Relaxed crystal structures

SrAl2H2 (P-3m1), relaxed in r2SCAN+rVV10:
{"group": "P-3m1", "cell": {"a": 4.512, "c": 4.73}, "sites": [["Sr", "1a", 0, 0, 0], ["Al", "2d", "1/3", "2/3", 0.4595], ["H", "2d", "1/3", "2/3", 0.1]]}

KSrAl5Ge (P4/nmm), relaxed in r2SCAN+rVV10:
{"group": "P4/nmm", "origin": 2, "cell": {"a": 4.386, "c": 19.356}, "sites": [["Al", "2a", 0.75, 0.25, 0], ["Al", "2c", 0.25, 0.25, 0.0784], ["Sr", "2c", 0.25, 0.25, 0.854], ["Al", "2c", 0.25, 0.25, 0.2132], ["Al", "4f", 0.75, 0.25, 0.2916], ["Ge", "2c", 0.25, 0.25, 0.6306], ["K", "2c", 0.25, 0.25, 0.4373]]}

CsSrAl5Ge (P4/nmm), relaxed in r2SCAN+rVV10:
{"group": "P4/nmm", "origin": 2, "cell": {"a": 4.405, "c": 20.274}, "sites": [["Al", "2a", 0.75, 0.25, 0], ["Al", "2c", 0.25, 0.25, 0.0747], ["Sr", "2c", 0.25, 0.25, 0.8603], ["Al", "2c", 0.25, 0.25, 0.2033], ["Al", "4f", 0.75, 0.25, 0.2779], ["Ge", "2c", 0.25, 0.25, 0.649], ["Cs", "2c", 0.25, 0.25, 0.4349]]}

SrTl2Al2 (I4/mmm), relaxed in r2SCAN+rVV10:
{"group": "I4/mmm", "cell": {"a": 4.187, "c": 14.88}, "sites": [["Sr", "2a", 0, 0, 0], ["Al", "4d", 0, 0.5, 0.25], ["Tl", "4e", 0, 0, 0.3813]]}

Cs3Sr2Al10Ge2 (I4/mmm), relaxed in r2SCAN+rVV10:
{"group": "I4/mmm", "cell": {"a": 4.381, "c": 55.435}, "sites": [["Cs", "2a", 0, 0, 0], ["Cs", "4e", 0, 0, 0.4132], ["Ge", "4e", 0, 0, 0.121], ["Al", "8g", 0, 0.5, 0.1477], ["Al", "4e", 0, 0, 0.3246], ["Sr", "4e", 0, 0, 0.1981], ["Al", "4e", 0, 0, 0.2776], ["Al", "4d", 0, 0.5, 0.25]]}

Rb3Sr2Al10Ge2 (I4/mmm), relaxed in r2SCAN+rVV10:
{"group": "I4/mmm", "cell": {"a": 4.37, "c": 51.952}, "sites": [["Rb", "2a", 0, 0, 0], ["Rb", "4e", 0, 0, 0.4202], ["Ge", "4e", 0, 0, 0.1121], ["Al", "8g", 0, 0.5, 0.1407], ["Al", "4e", 0, 0, 0.3297], ["Sr", "4e", 0, 0, 0.1948], ["Al", "4e", 0, 0, 0.2795], ["Al", "4d", 0, 0.5, 0.25]]}

CsSrAl5Sn (P4/nmm), relaxed in r2SCAN+rVV10:
{"group": "P4/nmm", "origin": 2, "cell": {"a": 4.497, "c": 20.703}, "sites": [["Al", "2a", 0.75, 0.25, 0], ["Al", "2c", 0.25, 0.25, 0.0718], ["Sr", "2c", 0.25, 0.25, 0.8653], ["Al", "2c", 0.25, 0.25, 0.1976], ["Al", "4f", 0.75, 0.25, 0.2688], ["Sn", "2c", 0.25, 0.25, 0.6499], ["Cs", "2c", 0.25, 0.25, 0.4349]]}
